Relaxed structures from a DFT study of the aqueous equilibrium [Al(H2O)6]³⁺ + C6H5O⁻ ⇌ [Al(C6H5O)(H2O)5]²⁺ + H2O; ligand, in any protonation state: phenolate

They can include metastable forms and fragments. Learned potentials proposed many of the starting structures.

A dissolved species (1 Al, 6 C, 15 H and 6 O atoms, charge +2, singlet), relaxed in B3LYP-D4 in a continuum of water:
28
pbc="F F F"
Al 0.033 -1.127 -1.078
O -0.94 0.205 -0.418
C -0.666 1.071 0.579
C -0.198 2.366 0.286
C 0.074 3.27 1.317
C -0.114 2.903 2.655
C -0.58 1.616 2.95
C -0.857 0.706 1.926
H -0.055 2.651 -0.76
H 0.436 4.273 1.071
H 0.1 3.612 3.459
H -0.733 1.315 3.991
H -1.224 -0.297 2.156
O -1.222 -1.449 -2.521
O 1.469 -1.061 0.232
O 1.056 -2.569 -1.881
O -0.877 -2.461 -0.026
O 1.031 0.038 -2.241
H -2.104 -1.791 -2.291
H -1.356 -0.742 -3.175
H 2.057 -0.286 0.23
H 1.248 -1.24 1.163
H 1.705 -3.07 -1.361
H 0.63 -3.185 -2.501
H -0.502 -3.343 0.14
H -1.351 -2.182 0.776
H 1.049 0.992 -2.059
H 1.89 -0.214 -2.619

A dissolved species (1 Al, 6 C, 15 H and 6 O atoms, charge +2, singlet), relaxed in B3LYP-D4 in a continuum of water:
28
pbc="F F F"
Al 1.331 0.549 -0.601
O -0.389 0.269 -0.949
C -1.35 -0.275 -0.176
C -1.495 -1.672 -0.081
C -2.5 -2.226 0.716
C -3.379 -1.402 1.431
C -3.24 -0.012 1.336
C -2.237 0.55 0.542
H -0.811 -2.314 -0.643
H -2.598 -3.313 0.778
H -4.164 -1.839 2.052
H -3.921 0.644 1.887
H -2.129 1.636 0.464
O 1.89 -1.076 -1.47
O 1.385 -0.348 1.126
O 0.982 2.23 0.274
O 3.222 0.874 -0.299
O 1.615 1.496 -2.269
H 1.248 -1.796 -1.59
H 2.766 -1.472 -1.326
H 0.871 0.03 1.861
H 1.236 -1.309 1.149
H 0.081 2.423 0.586
H 1.608 2.64 0.895
H 3.599 0.82 0.596
H 3.684 1.584 -0.774
H 1.57 0.988 -3.097
H 1.124 2.322 -2.418

A dissolved species (1 Al, 6 C, 15 H and 6 O atoms, charge +2, singlet), relaxed in B3LYP-D4 in a continuum of water:
28
pbc="F F F"
Al -1.213 0.256 -0.902
O -0.602 0.23 0.762
C 0.611 -0.089 1.256
C 0.921 -1.42 1.597
C 2.179 -1.739 2.115
C 3.148 -0.745 2.302
C 2.842 0.579 1.969
C 1.585 0.909 1.45
H 0.162 -2.193 1.454
H 2.404 -2.777 2.376
H 4.13 -1.001 2.706
H 3.586 1.367 2.114
H 1.339 1.944 1.196
O -2.953 -0.304 -0.283
O -0.841 -1.607 -1.345
O 0.507 0.646 -1.708
O -1.689 2.133 -0.757
O -1.952 0.374 -2.685
H 0.078 -1.913 -1.254
H -3.767 -0.037 -0.743
H -1.625 2.741 -1.514
H -2.706 0.955 -2.888
H 1.219 1.04 -1.174
H -3.129 -0.263 0.673
H -1.403 -2.286 -0.934
H -2.067 -0.442 -3.202
H -1.316 2.595 0.013
H 0.551 1.045 -2.593

A dissolved species with 12 outer waters (1 Al, 6 C, 39 H and 18 O atoms, charge +2, singlet), relaxed in B3LYP-D4 in a continuum of water:
64
pbc="F F F"
Al 0.448 -0.303 0.507
O 1.402 -0.581 2.044
C 2.694 -0.875 2.263
C 3.037 -2.073 2.923
C 4.377 -2.397 3.154
C 5.401 -1.539 2.735
C 5.066 -0.342 2.093
C 3.728 -0.004 1.861
H 2.235 -2.737 3.256
H 4.622 -3.332 3.667
H 6.447 -1.797 2.913
H 5.854 0.344 1.771
H 3.471 0.942 1.379
O -1.137 -0.277 1.578
O 0.142 -2.213 0.203
O 1.957 -0.521 -0.682
O 0.748 1.596 0.585
O -0.624 0.009 -1.016
H 0.955 -2.803 0.208
H -2.052 -0.101 1.22
H 0.72 2.131 -0.249
H -1.125 0.856 -1.147
H 2.855 -0.457 -0.317
H -1.075 0.017 2.515
H -0.504 -2.622 0.8
H -1.022 -0.684 -1.611
H 0.278 2.127 1.3
H 1.949 -0.028 -1.56
O -3.592 0.182 0.681
H -4.285 -0.354 1.094
H -3.729 0.115 -0.302
O -3.789 0.173 -2.022
H -3.191 -0.503 -2.41
H -4.657 0.091 -2.484
O -2.924 2.797 1.093
H -3.32 1.893 1.09
H -3.654 3.41 1.27
O 1.793 0.798 -2.949
H 1.387 1.648 -2.639
H 2.632 1.039 -3.371
O -0.129 0.566 3.954
H -0.196 0.122 4.812
H 0.602 0.12 3.457
O 0.551 2.909 -1.792
H -0.428 2.829 -1.871
H 0.766 3.848 -1.902
O -0.531 2.911 2.47
H -1.443 2.888 2.097
H -0.506 2.215 3.159
O 2.307 -3.733 0.265
H 2.844 -3.607 -0.534
H 2.842 -3.352 0.985
O -1.742 -1.547 -2.831
H -1.114 -1.296 -3.562
H -1.718 -2.513 -2.765
O -2.073 2.244 -1.504
H -2.382 2.571 -0.628
H -2.797 1.664 -1.835
O 0.031 -0.576 -4.612
H 0.684 -0.093 -4.052
H 0.556 -1.213 -5.12
O -6.236 0.04 -3.292
H -6.437 -0.834 -3.663
H -6.969 0.216 -2.679
